Relaxed structures: GaAs/GaAs0.875Sb0.125 on In0.4Ga0.6As(001)

Each layer is strained to the substrate's lattice, and an alloy is one quasirandom cell.

Bulk GaAs, strained in its (001) plane (GaAs), relaxed in r2SCAN+rVV10:
{"group": "I-4m2", "cell": {"a": 4.119, "c": 5.492}, "sites": [["As", "2d", 0, 0.5, 0.75], ["Ga", "2a", 0, 0, 0]]}

Bulk GaAs0.875Sb0.125, strained in its (001) plane (GaAs0.875Sb0.125), relaxed in r2SCAN+rVV10:
{"group": "C2", "cell": {"a": 11.65, "b": 11.65, "c": 11.209, "beta": 90.0}, "sites": [["As", "4c", 0.1232, 0.1249, 0.6224], ["As", "4c", 0.1232, 0.1253, 0.1274], ["As", "4c", 0.1247, 0.8767, 0.3769], ["As", "4c", 0.1252, 0.3733, 0.3776], ["As", "4c", 0.1252, 0.3725, 0.8723], ["As", "4c", 0.1256, 0.8773, 0.8727], ["As", "4c", 0.1268, 0.6253, 0.6228], ["Ga", "2a", 0, 0.0009, 0], ["Ga", "2a", 0, 0.4876, 0], ["Ga", "2b", 0, 0.0016, 0.5], ["Ga", "2b", 0, 0.5002, 0.5], ["Ga", "4c", 0.0006, 0.2486, 0.7474], ["Ga", "4c", 0.0058, 0.7555, 0.7439], ["Ga", "4c", 0.2441, 0.996, 0.7411], ["Ga", "4c", 0.2446, 0.255, 0.0064], ["Ga", "4c", 0.2492, 0.2492, 0.5018], ["Ga", "4c", 0.2496, 0.0004, 0.2504], ["Sb", "4c", 0.1262, 0.6247, 0.1268]]}

A superlattice of the two layers (45 As, 48 Ga and 3 Sb atoms), relaxed in r2SCAN:
96
Lattice="8.2378 0 0 0 8.2378 0 0 0 33.2896" pbc="T T T"
Ga 4.093 -0.001 0.7
Ga 0.002 4.127 0.683
Ga 4.117 4.12 0.664
Ga 0.027 8.225 0.719
As 6.174 4.123 2.048
As 2.064 4.124 2.057
As 2.065 8.232 2.101
As 6.174 8.232 2.053
Ga 2.061 2.068 3.443
Ga 6.177 2.059 3.423
Ga 6.175 6.178 3.432
Ga 2.064 6.17 3.454
As 4.123 2.062 4.809
As 8.234 2.062 4.806
As 4.124 6.175 4.819
As 8.234 6.175 4.811
Ga -0.001 0.001 6.182
Ga 4.12 0.001 6.184
Ga 4.121 4.116 6.187
Ga 8.236 4.118 6.185
As 2.059 0 7.559
As 6.179 0.001 7.557
As 2.059 4.117 7.558
As 6.179 4.117 7.557
Ga 2.059 2.06 8.935
Ga 6.179 2.062 8.928
Ga 2.059 6.177 8.934
Ga 6.178 6.175 8.926
As 4.123 2.062 10.304
As 8.233 2.062 10.305
As 4.123 6.175 10.304
As 8.233 6.175 10.303
Ga 4.128 0.001 11.67
Ga 8.227 -0.001 11.67
Ga 4.12 4.118 11.684
Ga 8.236 4.119 11.683
As 2.058 0.002 13.013
As 6.178 0.001 13.064
As 2.058 4.119 13.058
As 6.178 4.119 13.067
Ga 2.057 2.035 14.403
Ga 6.179 2.06 14.447
Ga 2.059 6.206 14.401
Ga 6.178 6.179 14.444
As 0.022 2.042 15.803
As 4.096 2.041 15.799
As 0.022 6.198 15.8
As 4.096 6.198 15.794
Ga 0.093 4.122 17.139
Ga 4.021 4.123 17.129
Ga 0.007 -0.001 17.219
Ga 4.11 8.234 17.212
As 6.174 0 18.6
As 2.063 4.123 18.603
Sb 6.172 4.127 18.59
As 2.063 8.235 18.606
Ga 6.168 1.977 20.049
Ga 2.068 2.055 19.985
Ga 2.06 6.185 19.999
Ga 6.177 6.271 20.065
As 0.011 2.045 21.366
As 4.106 2.043 21.412
As 0.012 6.195 21.409
As 4.107 6.197 21.416
Ga 0 4.096 22.747
Ga 0.014 0.024 22.767
Ga 4.106 0.001 22.808
Ga 4.12 4.119 22.78
As 2.041 4.104 24.147
As 6.198 4.101 24.149
As 2.039 0.018 24.15
As 6.199 0.016 24.154
Ga 1.975 6.193 25.479
Ga 6.275 6.176 25.5
Ga 2.053 2.046 25.551
Ga 6.187 2.06 25.574
As 4.102 2.038 26.949
As 0.017 2.048 26.952
As 0.021 6.191 26.951
Sb 4.11 6.185 26.957
Ga 0.081 4.115 28.306
Ga 0.006 0.007 28.375
Ga 4.018 4.014 28.383
Ga 4.116 0.088 28.451
As 2.043 0.019 29.8
As 6.196 0.025 29.806
As 2.033 4.098 29.806
Sb 6.189 4.104 29.809
Ga 2.034 2.051 31.21
Ga 2.058 6.186 31.172
Ga 6.205 1.973 31.291
Ga 6.177 6.276 31.251
As 0.02 2.038 32.645
As 4.101 2.04 32.596
As 0.017 6.196 32.595
As 4.1 6.199 32.59
